Relaxed structures: amorphous SiO2/HfO2 with an oxide layer of 50% Pb and 50% Zr

Each slab has the added oxide between SiO2 below and HfO2 above. Learned potentials melted, quenched and relaxed it. DFT then relaxed only its middle, for up to 12 steps.

A slab (Hf24O108Pb4Si24Zr4), relaxed in r2SCAN:
164
Lattice="10.5 0 0 0 10.5 0 0 0 30" pbc="T T F"
O 7.549 8.555 5.465
O 9.002 6.321 5.646
O 10.416 8.448 5.601
O 5.518 10.246 5.809
O 6.22 2.295 5.996
Si 8.935 7.883 6.006
O 3.552 1.296 6.106
O 8.865 1.651 6.189
O 2.268 9.375 6.218
O 0.997 1.225 6.335
O 2.024 6.709 6.258
O 0.493 4.634 6.404
Si 5.123 1.172 6.487
O 8.237 4.099 6.456
Si 1.264 8.144 6.505
Si 6.49 9.203 6.544
Si 2.34 0.419 6.74
Si 7.66 2.62 6.708
Si 9.44 5.14 6.674
Si 1.809 5.321 7.125
Si 10.136 1.412 7.16
O 3.163 4.462 7.427
O 5.609 8.139 7.399
O 8.773 8.165 7.614
O 7.305 10.165 7.592
O 9.89 0.076 8.038
O 5.156 1.197 8.124
O 0.75 8.021 8.054
O 10.246 2.674 8.188
O 9.471 5.821 8.152
O 7.465 2.416 8.312
Si 8.641 9.618 8.316
O 2.434 0.303 8.35
O 1.423 5.681 8.678
O 5.323 3.706 8.825
Si 4.047 4.688 8.819
O 4.529 6.225 8.831
Si 0.167 6.698 8.851
Si 5.025 7.752 8.875
Si 6.013 2.256 9.021
O 3.753 8.69 9.291
Si 2.857 9.975 9.679
Si 0.101 2.42 9.781
O 1.661 2.816 9.936
O 8.433 9.483 9.886
O 6.216 7.944 9.965
O 3.326 4.69 10.266
O 10.283 7.08 10.354
O 6.136 1.799 10.536
O 3.69 0.538 10.584
O 10.492 1.028 10.614
O 9.645 3.449 10.565
O 1.589 9.524 10.607
Si 7.306 8.793 10.807
Si 2.341 3.74 11.077
Si 0.784 0.015 11.643
O 6.565 9.929 11.653
Si 9.56 6.96 11.807
O 8.117 7.775 11.766
Si 6.287 0.99 11.935
Si 3.479 1.264 12.021
O 3.322 2.87 12.014
Si 10.037 4.103 11.989
O 1.145 4.4 11.968
O 9.121 5.417 12.049
O 2.019 0.739 12.53
O 7.456 1.781 12.677
O 4.889 1.016 12.793
O 10.352 10.04 12.842
O 10.345 7.437 13.083
O 9.643 3.118 13.226
Pb 6.363 6.191 13.236
Si 8.148 2.739 13.764
O 7.276 4.083 14.048
O 7.971 10.06 14.21
O 4.42 6.699 14.306
Zr 9.332 8.668 14.399
O 7.905 7.095 14.704
Pb 0.595 0.837 14.832
O 4.708 3.748 15.197
O 8.079 2.094 15.263
O 2.762 0.932 15.378
O 0.373 9.204 15.697
O 2.38 4.346 15.81
Zr 3.95 5.595 15.772
Hf 6.547 3.498 15.912
Zr 7.123 0.068 15.96
O 5.886 8.978 16.021
O 5.668 1.696 16.307
Zr 3.304 2.598 16.343
O 6.117 5.507 16.392
Pb 3.489 9.431 16.399
O 8.481 9.036 16.451
Hf 7.184 7.475 16.585
Pb 0.335 5.178 17.704
O 3.871 6.345 17.742
O 1.875 2.685 17.802
O 8.95 7.07 17.826
Hf 10.336 8.816 17.892
O 6.863 0.16 18.029
O 4.003 0.513 17.95
O 6.883 3.501 17.973
O 9.46 0.206 18.073
O 9.659 3.209 18.142
O 4.338 3.459 18.07
O 6.402 7.066 18.404
O 1.359 7.533 18.357
O 1.416 10.226 18.407
Hf 5.681 1.71 18.512
Hf 5.615 5.228 18.56
Hf 0.32 1.599 18.656
O 1.785 5.034 19.476
Hf 2.86 6.847 19.465
Hf 2.973 0.075 19.655
Hf 2.893 3.407 19.659
Hf 8.345 3.543 19.674
Hf 8.057 7.057 19.725
Hf 8.1 10.448 19.692
O 7.024 5.168 19.944
O 3.667 8.69 19.917
O 9.641 8.736 19.879
O 7.064 1.801 19.958
O 1.75 1.748 20.127
O 4.337 1.722 20.119
O 4.27 5.207 20.104
O 9.509 5.246 20.086
O 7.128 8.801 20.092
O 9.559 1.717 20.211
O 3.151 3.48 21.785
O 8.403 3.484 21.775
O 3.152 6.977 21.784
O 8.403 6.976 21.774
O 3.156 10.477 21.782
O 8.407 10.476 21.774
O 0.431 3.472 21.976
O 5.678 3.476 21.98
O 0.431 6.972 21.979
O 5.68 6.975 21.98
O 0.433 10.473 21.973
O 5.681 10.475 21.975
Hf 4.568 1.724 22.268
Hf 9.821 1.721 22.258
Hf 4.566 5.226 22.27
Hf 9.817 5.222 22.261
Hf 4.569 8.726 22.268
Hf 9.82 8.721 22.259
Hf 1.901 3.471 23.369
Hf 7.156 3.475 23.362
Hf 1.903 6.971 23.369
Hf 7.157 6.973 23.363
Hf 1.903 10.471 23.366
Hf 7.157 10.473 23.36
O 3.199 1.725 23.74
O 8.451 1.727 23.728
O 3.196 5.226 23.743
O 8.449 5.227 23.735
O 3.198 8.724 23.739
O 8.451 8.724 23.731
O 0.756 1.72 23.79
O 6.011 1.724 23.79
O 0.755 5.22 23.791
O 6.009 5.225 23.793
O 0.756 8.723 23.79
O 6.01 8.726 23.791

A slab (Hf24O108Pb4Si24Zr4), relaxed in r2SCAN:
164
Lattice="10.5 0 0 0 10.5 0 0 0 29" pbc="T T F"
O 5.884 4.93 5.04
O 6.747 2.186 5.126
O 7.482 9.965 5.192
O 4.007 6.961 5.324
O 6.456 7.503 5.338
O 4.28 2.982 5.489
O 2.08 8.963 5.532
O 2.395 1.121 5.608
Si 5.82 3.424 5.696
O 1.711 3.65 5.692
O 1.597 6.34 5.662
Si 5.43 6.338 5.768
Si 7.099 0.85 5.992
Si 2.645 7.499 6.014
Si 7.484 8.54 6.004
Si 2.865 2.581 6.129
O 9.919 5.189 6.111
O 8.898 7.745 6.051
Si 1.023 4.974 6.303
Si 1.762 10.338 6.363
O 0.201 0.15 6.692
O 5.765 0.5 6.892
Si 9.241 6.435 6.941
O 8.332 1.097 7.012
O 6.34 3.605 7.237
O 5.428 6.012 7.383
O 7.943 5.783 7.632
O 2.886 7.628 7.619
O 7.07 8.876 7.552
O 3.097 2.569 7.728
Si 9.657 0.679 7.823
O 2.472 10.2 7.807
O 1.308 4.886 7.905
Si 6.574 5.019 8.019
O 10.321 6.966 8.062
Si 6.027 9.979 8.143
Si 3.154 8.936 8.54
O 10.076 2.051 8.617
Si 2.541 3.901 8.595
O 3.998 4.56 8.717
O 4.735 9.194 8.671
O 9.708 10.221 9.145
O 6.637 0.263 9.421
O 6.318 5.091 9.613
Si 10.243 6.084 9.569
O 9.79 4.45 9.676
Si 9.571 2.852 9.915
O 2.482 8.736 9.963
Si 4.781 4.783 10.127
O 7.975 2.452 10.187
O 2.085 3.886 10.178
O 1.212 6.31 10.188
Si 9.967 0.232 10.711
Si 7.3 1.016 10.69
O 9.239 6.716 10.721
O 3.802 5.936 10.787
Si 2.277 5.353 10.934
O 10.327 1.838 10.99
O 4.856 3.611 11.182
O 8.476 0.074 11.349
Si 2.106 9.36 11.406
O 0.539 9.792 11.422
O 3.101 0.028 11.795
O 6.268 1.245 11.905
Si 9.194 6.384 12.335
Pb 5.038 9.756 12.307
O 2.295 8.107 12.447
Pb 6.538 3.516 12.498
O 1.9 5.412 12.507
O 9.239 4.796 12.678
O 7.93 7.051 13.124
O 10.462 7.081 13.127
Si 1.56 6.877 13.182
O 5.346 3.562 14.392
O 4.653 10.493 14.356
Pb 7.663 0.464 14.64
Pb 10.012 4.248 14.674
O 2.103 6.803 14.681
O 5.522 7.123 14.756
O 1.85 0.318 15.028
Zr 7.465 7.051 15.045
O 9.603 1.832 15.113
Si 3.433 0.055 15.38
Zr 3.82 6.992 15.631
O 8.243 5.371 15.831
O 8.081 8.764 15.879
Zr 5.162 3.086 16.145
O 3.381 9.05 16.161
Zr 0.53 1.143 16.263
O 3.725 1.48 16.273
O 6.856 1.798 16.254
O 3.775 5.065 16.273
O 9.55 0.246 17.486
O 1.24 2.623 17.54
O 6.519 3.804 17.743
O 6.939 7.012 17.72
O 9.199 3.415 17.795
O 9.459 6.928 17.793
O 4.254 7.097 17.77
O 1.785 6.962 17.93
O 1.637 10.444 17.88
Hf 8.034 1.722 17.973
Hf 8.231 5.238 18.012
Hf 8.235 8.671 17.955
O 7.042 10.356 18.047
O 3.919 3.399 18.113
Hf 3.131 5.341 18.204
O 4.175 10.416 18.159
Hf 3.028 8.746 18.293
Hf 3.05 1.585 18.36
Hf 0.22 3.346 19.321
Hf 0.31 6.928 19.314
Hf 5.72 7.002 19.39
O 9.722 8.785 19.403
Hf 0.281 10.49 19.428
Hf 5.526 3.505 19.493
O 9.724 5.16 19.515
Hf 5.646 10.408 19.484
O 9.631 1.649 19.619
O 6.99 1.852 19.729
O 1.721 4.962 19.67
O 4.495 5.333 19.657
O 4.519 1.696 19.802
O 7.041 5.243 19.816
O 4.497 8.622 19.754
O 7.058 8.601 19.839
O 1.712 1.699 19.905
O 1.715 8.73 19.873
O 0.619 3.436 21.528
O 5.87 3.436 21.522
O 0.621 6.935 21.517
O 5.872 6.936 21.515
O 0.623 10.449 21.518
O 5.874 10.446 21.52
O 3.143 3.435 21.722
O 8.395 3.44 21.725
O 3.143 6.933 21.706
O 8.394 6.941 21.713
O 3.147 10.439 21.709
O 8.397 10.443 21.716
Hf 2.027 1.686 22.008
Hf 7.279 1.69 22.01
Hf 2.027 5.184 22.007
Hf 7.279 5.189 22.004
Hf 2.031 8.687 21.995
Hf 7.282 8.691 22.003
Hf 4.614 3.434 23.105
Hf 9.863 3.439 23.111
Hf 4.612 6.934 23.094
Hf 9.863 6.939 23.1
Hf 4.613 10.436 23.099
Hf 9.867 10.44 23.102
O 0.655 1.686 23.481
O 3.464 1.682 23.534
O 5.903 1.688 23.479
O 8.715 1.689 23.538
O 0.653 5.191 23.479
O 3.465 5.189 23.53
O 5.903 5.188 23.471
O 8.713 5.194 23.532
O 0.655 8.691 23.462
O 3.464 8.684 23.52
O 5.903 8.687 23.466
O 8.716 8.69 23.531

A slab (Hf24O108Pb4Si24Zr4), relaxed in r2SCAN:
164
Lattice="10.5 0 0 0 10.5 0 0 0 29" pbc="T T F"
O 0.84 8.941 5.002
O 9.098 7.178 5.245
O 5.346 7.885 5.321
O 3.725 9.862 5.265
O 8.989 4.465 5.507
O 6.382 10.398 5.456
O 1.665 0.791 5.569
O 8.192 1.866 5.662
O 2.261 3.598 5.733
O 4.191 5.452 5.698
O 6.791 5.821 5.722
Si 2.143 9.735 5.706
Si 9.937 8.491 5.781
Si 5.168 9.394 5.889
O 8.937 9.77 5.871
Si 8.383 5.905 5.991
Si 5.375 6.476 6.12
Si 7.77 0.373 6.17
Si 1.586 2.216 6.331
Si 9.028 3.075 6.359
O 0.037 2.566 6.537
Si 2.922 4.879 6.525
O 1.899 6.135 6.764
O 2.336 8.826 7.067
O 10.449 7.977 7.236
Si 1.474 7.513 7.544
O 5.347 9.317 7.518
O 8.534 5.994 7.616
O 2.355 1.893 7.718
O 5.153 6.781 7.717
O 7.542 0.557 7.765
O 8.458 3.424 7.857
O 3.437 4.273 7.956
Si 5.214 8.133 8.632
Si 8.52 4.809 8.727
Si 2.932 2.97 8.771
O 1.465 7.251 9.116
O 6.694 7.964 9.329
Si 7.685 0.644 9.401
O 9.854 4.513 9.573
O 3.996 2.228 9.72
O 1.793 3.68 9.725
O 7.405 5.435 9.72
O 4.041 8.193 9.719
O 9.159 0.073 9.817
O 9.293 7.315 9.806
O 7.49 2.159 10.044
Si 7.73 7.019 10.131
Si 0.346 7.351 10.289
O 6.543 10.328 10.273
Si 0.62 4.443 10.552
O 0.469 8.834 10.932
O 0.719 5.986 11.122
Si 10.121 10.203 11.088
O 4.752 6.062 11.237
Si 4.064 7.519 11.231
O 0.668 0.911 11.344
Si 4.113 1.834 11.293
O 4.304 0.242 11.53
Si 7.103 2.639 11.557
Si 5.714 9.932 11.624
O 7.541 7.131 11.721
O 5.502 2.464 11.847
O 0.432 3.519 11.869
O 7.366 4.143 12.019
O 5.234 8.432 11.985
O 2.799 2.296 12.094
O 2.771 7.699 12.136
Si 1.181 2.133 12.292
O 9.189 9.965 12.391
Zr 6.31 5.734 12.481
O 8.036 1.822 12.61
O 6.599 10.235 12.938
Si 8.087 0.319 13.2
O 0.85 1.885 13.835
O 5.067 5.175 14.031
Pb 3.079 8.67 14.08
O 7.576 5.896 14.305
O 8.419 0.234 14.746
Pb 0.262 5.874 14.703
Pb 6.92 3.812 14.983
O 2.373 6.827 15.035
Pb 7.487 7.782 15.289
O 2.458 4.047 15.441
Zr 3.805 5.484 15.603
Zr 1.247 2.417 15.71
O 5.881 0.612 15.906
O 2.809 1.149 16.021
O 4.988 7.497 16.091
O 10.407 4.112 16.179
O 9.67 7.38 16.267
O 5.274 4.018 16.489
Hf 7.765 0.416 16.598
O 10.092 1.371 16.614
Hf 4.388 0.965 17.072
O 7.329 1.985 17.738
O 3.764 5.743 17.805
O 6.635 9.347 17.814
O 9.043 9.833 17.865
O 1.493 2.643 17.998
O 1.165 6.172 18.049
Hf 5.166 7.951 17.993
Hf 0.096 4.352 18.118
Zr 10.297 7.774 18.075
O 3.928 9.833 18.15
O 6.32 6.18 18.187
O 1.06 9.492 18.181
Hf 5.186 4.402 18.411
Hf 10.495 0.861 18.455
O 4.305 2.387 18.541
O 9.131 5.631 18.492
O 9.613 2.858 19.033
Hf 2.565 6.082 19.538
O 3.756 7.738 19.514
Hf 7.81 2.304 19.64
Hf 7.679 6.235 19.645
O 8.953 7.885 19.61
Hf 2.485 9.375 19.579
Hf 7.749 9.583 19.579
Hf 2.631 2.755 19.654
O 6.762 4.212 19.914
O 9.098 0.648 19.952
O 1.659 0.841 19.986
O 1.28 4.341 20.027
O 3.82 4.436 19.956
O 6.529 0.737 20.127
O 1.288 7.766 20.11
O 6.46 7.909 20.09
O 2.467 2.545 21.749
O 7.716 2.556 21.74
O 7.719 6.042 21.74
O 2.469 6.051 21.747
O 2.465 9.547 21.748
O 7.713 9.544 21.74
O 5.189 2.549 21.935
O 10.441 2.549 21.935
O 5.192 6.048 21.933
O 10.444 6.05 21.94
O 5.188 9.549 21.936
O 10.439 9.549 21.934
Hf 1.059 0.798 22.231
Hf 6.305 0.799 22.223
Hf 1.061 4.298 22.231
Hf 6.312 4.298 22.226
Hf 1.06 7.8 22.233
Hf 6.308 7.799 22.223
Hf 3.727 2.547 23.331
Hf 8.974 2.548 23.324
Hf 3.729 6.047 23.329
Hf 8.973 6.046 23.326
Hf 3.724 9.547 23.331
Hf 8.972 9.547 23.323
O 2.433 0.797 23.702
O 7.682 0.8 23.689
O 2.438 4.3 23.701
O 7.685 4.3 23.701
O 2.435 7.8 23.704
O 7.683 7.795 23.692
O 4.875 0.798 23.755
O 10.122 0.798 23.753
O 4.88 4.297 23.753
O 10.126 4.296 23.755
O 4.878 7.797 23.752
O 10.124 7.8 23.756

A slab (Hf24O108Pb4Si24Zr4), relaxed in r2SCAN:
164
Lattice="10.5 0 0 0 10.5 0 0 0 29" pbc="T T F"
O 9.739 0.756 5.048
O 1.187 9.284 5.177
O 9.006 8.667 5.375
O 8.738 3.546 5.474
O 8.251 6.157 5.459
Si 10.173 9.781 5.634
O 2.245 6.961 5.834
O 3.973 8.956 5.777
O 6.047 0.08 5.893
Si 9.345 2.083 5.958
O 5.645 2.652 5.984
O 3.972 4.904 5.983
O 6.487 8.022 6.046
Si 2.411 8.58 6.049
Si 8.047 7.609 6.173
Si 8.325 4.835 6.396
O 3.032 2.526 6.502
Si 5.438 9.182 6.452
O 0.265 2.458 6.624
Si 4.377 3.445 6.616
Si 6.451 1.424 6.696
O 8.058 1.578 6.819
Si 2.793 5.747 6.763
O 1.712 4.614 7.234
O 6.914 4.845 7.243
Si 1.647 2.975 7.257
O 10.213 9.863 7.255
O 9.506 5.06 7.509
O 2.159 9.079 7.585
O 8.411 7.379 7.781
O 3.34 6.514 8.075
O 5.422 9.258 8.095
O 5.941 1.275 8.229
O 4.755 3.789 8.176
O 0.404 7.352 8.178
Si 0.667 8.96 8.199
Si 9.608 6.411 8.407
Si 6.05 4.673 8.624
O 1.731 2.239 8.686
Si 5.402 0.053 9.154
O 5.653 6.152 9.171
Si 4.316 7.01 9.219
O 3.928 0.502 9.615
O 6.936 3.949 9.715
O 0.502 9.443 9.706
O 9.51 6.011 9.954
Si 1.058 2.419 10.158
O 10.321 1.395 10.335
O 0.554 3.919 10.46
O 3.889 7.782 10.457
O 6.26 10.207 10.467
Si 10.252 10.344 10.814
O 8.712 10.006 11.048
Si 3.472 0.891 11.127
Si 9.997 4.989 11.15
O 2.208 1.91 11.163
O 7.543 1.871 11.152
Si 7.312 3.45 11.212
Si 7.369 0.302 11.529
O 8.68 4.173 11.642
O 3.118 9.987 11.818
O 4.637 1.717 11.86
O 6.073 3.859 12.179
O 0.551 10.095 12.192
O 0.138 5.746 12.381
Pb 3.736 6.661 12.679
Si 1.928 9.472 12.801
Si 4.972 2.902 12.929
O 1.833 7.871 12.969
O 7.16 0.176 13.109
O 3.625 3.819 13.2
Pb 10.271 1.657 13.903
O 5.525 2.251 14.249
Zr 0.165 6.774 14.201
O 2.292 10.144 14.213
O 4.618 7.878 14.296
O 9.791 8.505 14.318
Si 2.709 3.918 14.56
O 8.332 2.607 14.678
O 1.48 2.882 14.664
O 2.275 5.473 14.842
Hf 6.933 0.996 14.988
O 9.28 5.569 15.061
Hf 3.793 9.446 15.357
O 6.05 4.858 15.578
O 3.606 3.262 15.749
O 5.5 10.276 15.685
O 0.396 0.79 15.927
Zr 8.113 4.179 15.87
O 0.966 7.529 16.009
O 8.291 10.366 16.044
Pb 5.861 7.087 16.054
Hf 10.06 9.368 16.108
Zr 1.936 2.013 16.703
O 6.719 2.401 16.82
O 3.6 7.985 16.767
O 2.865 0.076 16.874
Hf 5.106 3.705 17.036
Hf 2.026 6.094 16.971
O 1.504 4.058 17.121
O 9.254 3.485 17.385
O 9.002 8.196 17.444
O 3.919 5.328 17.684
O 6.934 4.664 17.983
O 3.752 2.369 18.072
O 0.65 9.459 18.059
O 0.342 5.939 18.175
Pb 7.373 9.784 18.212
Hf 2.857 9.18 18.357
O 0.994 1.955 18.586
Hf 7.78 2.696 18.71
O 8.862 1.068 18.787
Zr 0.332 4.001 18.819
O 2.372 7.222 18.908
Hf 10.114 7.655 19.009
O 4.474 10.016 19.172
O 6.093 1.749 19.386
O 5.443 6.989 19.367
Hf 0.144 0.338 19.515
Hf 6.946 5.791 19.647
Hf 4.272 1.422 19.681
Hf 3.759 5.861 19.656
O 8.694 6.622 19.726
O 8.924 3.92 19.904
O 2.088 4.469 19.927
O 5.332 4.429 20.009
O 9.254 9.351 19.951
O 1.975 10.021 20.035
O 0.22 7.894 21.548
O 3.74 7.896 21.546
O 0.205 2.643 21.55
O 3.73 2.644 21.553
O 7.218 2.641 21.556
O 7.229 7.893 21.551
O 0.222 5.169 21.748
O 3.728 5.171 21.749
O 0.22 10.422 21.741
O 3.725 10.423 21.739
O 7.223 10.423 21.748
O 7.223 5.172 21.754
Hf 1.972 4.063 22.033
Hf 5.475 4.058 22.042
Hf 8.969 4.057 22.039
Hf 1.974 9.312 22.026
Hf 5.476 9.308 22.029
Hf 8.971 9.308 22.032
Hf 0.217 1.395 23.133
Hf 3.722 1.394 23.134
Hf 7.22 1.395 23.141
Hf 0.226 6.647 23.134
Hf 3.73 6.649 23.134
Hf 7.228 6.649 23.14
O 1.964 2.693 23.5
O 5.469 2.691 23.518
O 8.963 2.692 23.517
O 1.981 7.947 23.497
O 5.48 7.945 23.509
O 8.976 7.944 23.511
O 5.467 0.248 23.557
O 8.972 0.249 23.559
O 1.97 0.254 23.551
O 1.976 5.507 23.557
O 5.475 5.503 23.565
O 8.979 5.501 23.563

A slab (Hf24O108Pb4Si24Zr4), relaxed in r2SCAN:
164
Lattice="10.5 0 0 0 10.5 0 0 0 29" pbc="T T F"
O 0.157 7.94 5.141
O 8.508 2.124 5.173
O 2.84 7.321 5.223
O 8 7.351 5.184
O 0.565 1.267 5.328
O 2.162 9.77 5.338
O 5.884 2.443 5.413
O 5.411 6.386 5.388
O 3.276 1.653 5.544
O 7.429 4.682 5.542
O 9.048 9.944 5.539
Si 1.643 8.293 5.721
Si 9.534 1 5.806
Si 7.337 3.072 5.847
Si 9.2 8.319 5.79
Si 6.974 6.236 5.86
Si 1.981 0.748 5.953
Si 3.934 6.487 6.083
O 3.195 5.057 6.308
Si 4.66 1.943 6.363
O 4.979 0.571 7.178
O 1.437 8.235 7.317
O 9.583 1.3 7.41
O 9.196 7.953 7.393
O 7.467 2.858 7.455
O 4.41 3.12 7.452
O 7.012 6.582 7.461
O 4.149 7.168 7.524
O 1.915 0.639 7.598
Si 3.121 4.091 7.596
O 1.792 3.168 7.728
O 7.395 0.229 8.025
Si 8.22 1.629 8.213
O 5.71 8.951 8.323
Si 5.835 0.018 8.431
Si 8.152 7.243 8.421
Si 1.863 1.843 8.69
Si 4.451 8.081 8.776
Si 1.829 8.444 8.88
O 3.373 4.739 9.05
O 3.279 9.188 9.006
O 9.068 6.051 9.185
O 2.297 6.992 9.37
O 0.493 1.965 9.63
O 8.379 1.9 9.745
O 7.613 8.085 9.691
O 5.544 0.742 9.815
O 2.95 1.695 9.87
O 0.959 5.034 10.095
Si 2.471 5.577 10.072
O 5.054 7.348 10.095
O 0.845 8.986 10.055
Si 9.922 5.384 10.403
Si 9.717 2.305 10.541
O 9.385 3.887 10.797
Si 6.401 7.979 10.769
Si 5.647 0.493 11.404
Si 2.765 1.44 11.503
O 3.184 5.672 11.507
O 6.019 9.386 11.549
Si 1.36 9.151 11.645
O 1.759 0.197 11.793
O 9.723 6.171 11.81
O 9.564 1.479 11.915
O 2.689 8.235 11.889
O 4.243 0.957 12.025
O 6.835 1.367 12.045
O 6.866 7.102 12.015
O 2.214 2.733 12.264
Si 3.15 6.866 12.642
Pb 7.817 5.127 12.673
O 0.311 8.634 12.767
Si 8.241 1.201 12.853
O 4.546 7.048 13.388
O 8.274 10.244 13.518
O 1.951 6.332 13.644
Zr 10.463 6.899 13.754
O 8.306 2.431 13.922
Zr 6.321 8.088 13.863
O 8.368 6.943 14.095
Pb 1.854 3.735 14.172
O 10.171 4.716 14.27
O 5.337 9.721 14.396
Zr 9.061 3.48 15.405
Pb 9.338 10.126 15.435
Pb 5.346 4.854 15.484
O 6.136 6.884 15.455
O 10.297 7.398 15.746
O 7.484 8.868 15.74
O 7.584 4.818 15.755
O 0.131 2.309 15.958
O 7.298 1.242 16.247
Hf 8.16 6.907 16.163
Zr 5.826 10.233 16.179
O 4.306 0.936 16.632
O 4.968 5.576 17.53
O 9.314 5.789 17.512
O 5.038 8.666 17.583
O 8.917 3.286 17.684
O 2.011 5.94 17.697
O 2.081 3.262 17.805
O 9.012 8.329 17.777
O 2.049 8.435 17.807
Hf 0.302 7.176 17.926
Hf 0.274 2.167 17.954
O 5.515 2.914 18.012
Hf 7.382 1.978 18.114
Hf 3.684 7.041 18.094
Hf 3.609 1.904 18.182
O 1.67 0.774 18.328
O 6.85 0.119 18.642
O 9.298 0.837 18.571
Hf 5.482 4.548 19.316
Hf 8.93 4.733 19.286
O 7.169 5.607 19.308
Hf 8.783 9.522 19.3
O 3.921 0.34 19.431
Hf 1.978 4.632 19.358
Hf 5.444 9.442 19.4
Hf 2.115 9.66 19.36
O 0.236 5.87 19.563
O 0.227 3.261 19.73
O 3.727 5.75 19.666
O 0.221 8.713 19.714
O 3.699 8.306 19.835
O 7.324 3.119 19.855
O 3.674 3.207 19.857
O 7.166 8.449 19.915
O 1.965 4.367 21.494
O 5.462 4.373 21.491
O 8.964 4.367 21.489
O 1.966 9.615 21.493
O 5.463 9.622 21.489
O 8.96 9.618 21.49
O 1.963 1.838 21.685
O 5.463 1.845 21.684
O 8.964 1.841 21.686
O 1.963 7.088 21.687
O 5.463 7.095 21.69
O 8.963 7.09 21.68
Hf 0.214 2.954 21.975
Hf 3.712 2.958 21.975
Hf 7.214 2.959 21.972
Hf 0.214 8.204 21.972
Hf 3.712 8.207 21.977
Hf 7.214 8.209 21.973
Hf 1.962 0.368 23.077
Hf 5.463 0.372 23.074
Hf 8.962 0.369 23.075
Hf 1.962 5.618 23.078
Hf 5.462 5.622 23.078
Hf 8.963 5.62 23.072
O 0.213 4.324 23.446
O 3.714 4.326 23.45
O 7.213 4.327 23.446
O 0.211 9.574 23.444
O 7.213 9.577 23.448
O 0.213 1.516 23.504
O 3.712 1.518 23.501
O 7.212 1.519 23.499
O 0.21 6.767 23.501
O 3.711 6.767 23.505
O 7.216 6.769 23.5
O 3.714 9.576 23.45

A slab (Hf24O108Pb4Si24Zr4), relaxed in r2SCAN:
164
Lattice="10.5 0 0 0 10.5 0 0 0 30" pbc="T T F"
O 2.934 7.616 5.357
O 2.021 5.082 5.51
O 2.283 10.496 5.725
O 10.009 3.853 5.876
O 4.697 5.555 5.915
Si 3.159 6.142 6.041
O 1.854 2.555 6.13
O 7.084 4.106 6.131
Si 2.674 8.983 6.239
Si 1.091 3.98 6.309
O 6.705 0.15 6.489
Si 2.622 1.268 6.709
O 4.266 1.364 6.696
Si 8.585 3.684 6.722
O 9.384 10.019 6.685
Si 6.032 5.204 6.805
O 4.204 9.258 6.816
Si 5.177 0.056 7.096
O 8.49 2.088 7.066
O 6.965 6.523 7.058
O 1.292 8.655 7.07
Si 8.154 0.487 7.217
O 9.471 7.399 7.289
Si 10.236 8.835 7.481
O 2.877 6.383 7.628
O 1.141 4.42 7.875
O 8.774 4.814 7.902
Si 8.352 6.4 7.921
O 2.164 1.002 8.268
O 5.543 4.683 8.279
Si 2.068 5.465 8.691
O 5.476 10.496 8.659
O 8.065 0.122 8.795
O 10.206 9.215 9.062
O 4.903 2.573 9.274
O 7.972 6.585 9.447
Si 4.737 4.141 9.521
O 3.218 4.683 9.551
O 1.159 6.316 9.714
Si 5.171 1.084 9.85
Si 2.232 1.107 9.886
Si 8.915 9.805 9.922
O 1.557 2.557 10.205
O 3.7 0.776 10.451
O 9.365 3.171 10.485
O 8.024 8.696 10.746
O 1.383 0.036 10.753
O 6.343 1.163 10.941
O 5.501 4.585 10.889
Si 8.204 7.088 10.938
Si 0.328 3.131 11.107
O 9.406 0.181 11.205
Si 0.678 6.146 11.256
O 9.697 6.749 11.437
O 0.758 4.583 11.68
Si 0.354 0.381 11.933
Pb 7.676 2.978 11.877
O 7.182 6.296 11.917
Si 5.679 5.655 12.127
O 4.626 6.876 12.059
O 0.311 2.007 12.345
O 1.645 6.94 12.268
O 4.428 9.469 12.706
Pb 6.214 0.132 13.015
Si 4.619 7.987 13.275
O 0.685 10.348 13.402
O 5.48 4.774 13.452
O 4.623 1.77 13.631
Si 2.12 6.647 13.784
O 2.627 5.109 13.998
O 3.256 7.715 14.19
O 5.87 7.805 14.257
Zr 4.154 3.449 14.383
O 9.87 3.547 14.353
Zr 0.091 1.518 14.654
O 2.125 2.713 14.714
O 8.705 0.812 14.756
O 0.896 6.728 14.833
Pb 3.098 0.059 14.857
O 7.198 2.912 14.945
Hf 1.022 4.378 15.241
Si 7.432 1.425 15.567
O 6.16 0.45 15.804
O 1.108 0.463 16.084
Pb 5.523 6.713 16.188
O 4.663 3.423 16.303
Zr 8.601 3.777 16.264
O 9.854 5.338 16.26
O 0.102 2.778 16.49
O 1.969 5.328 16.846
Hf 0.234 6.978 16.8
O 9.534 8.494 16.775
O 8.033 1.893 17.015
O 6.597 8.451 17.117
O 3.85 9.363 17.144
O 7.309 5.076 17.231
O 3.224 1.702 17.602
Hf 5.644 10.165 17.61
Hf 1.208 1.545 17.784
Si 4.481 2.71 17.767
O 5.738 1.766 18.256
Hf 8.292 8.448 18.292
O 1.393 7.354 18.476
O 9.47 6.615 18.605
O 7.49 10.238 18.646
O 9.895 1.036 18.707
O 1.288 3.515 18.739
Hf 2.64 5.171 18.685
O 8.908 3.586 18.822
O 4.206 3.938 18.831
Hf 2.835 8.836 18.821
O 3.918 6.872 18.938
O 1.561 10.321 19.031
Hf 7.926 1.7 19.084
Zr 7.871 5.323 19.165
O 6.923 7.187 19.382
O 4.78 9.448 19.729
O 9.709 8.813 20.008
Hf 0.057 3.543 20.315
Hf 0.247 7.069 20.312
Hf 5.164 7.41 20.427
Hf 10.444 0.212 20.484
O 1.586 5.375 20.457
O 6.821 1.19 20.697
O 1.251 1.867 20.72
O 6.799 4.557 20.738
O 2.199 8.321 20.734
O 9.405 5.381 20.819
O 9.2 1.946 20.867
O 4.131 1.902 20.988
Hf 5.153 0.321 21.553
O 4.266 5.863 21.555
Hf 5.152 3.648 21.689
O 6.652 7.154 21.935
O 4.617 8.574 22.195
O 1.09 10.383 22.194
O 0.726 3.738 22.319
O 0.944 6.998 22.334
O 9.101 10.357 22.317
Hf 2.302 1.746 22.456
Hf 7.907 1.603 22.608
O 3.35 3.564 22.608
Hf 2.244 5.359 22.633
Hf 7.94 5.426 22.573
O 8.987 7.216 22.571
Hf 2.533 8.783 22.642
O 6.035 2.385 22.817
O 8.596 3.522 22.812
O 3.528 0.207 22.88
O 6.6 0.019 22.976
Hf 7.603 8.726 22.979
O 6.031 4.939 23.353
Hf 5.158 6.803 23.432
O 3.163 6.949 23.694
Hf 10.409 10.456 23.906
Hf 10.233 3.571 24.013
Hf 10.347 7.109 24.032
O 1.121 1.788 24.119
O 9.117 1.606 24.3
O 1.113 5.213 24.341
O 1.202 8.834 24.272
O 9.137 5.397 24.353
O 6.433 7.929 24.384
O 9.175 8.866 24.457
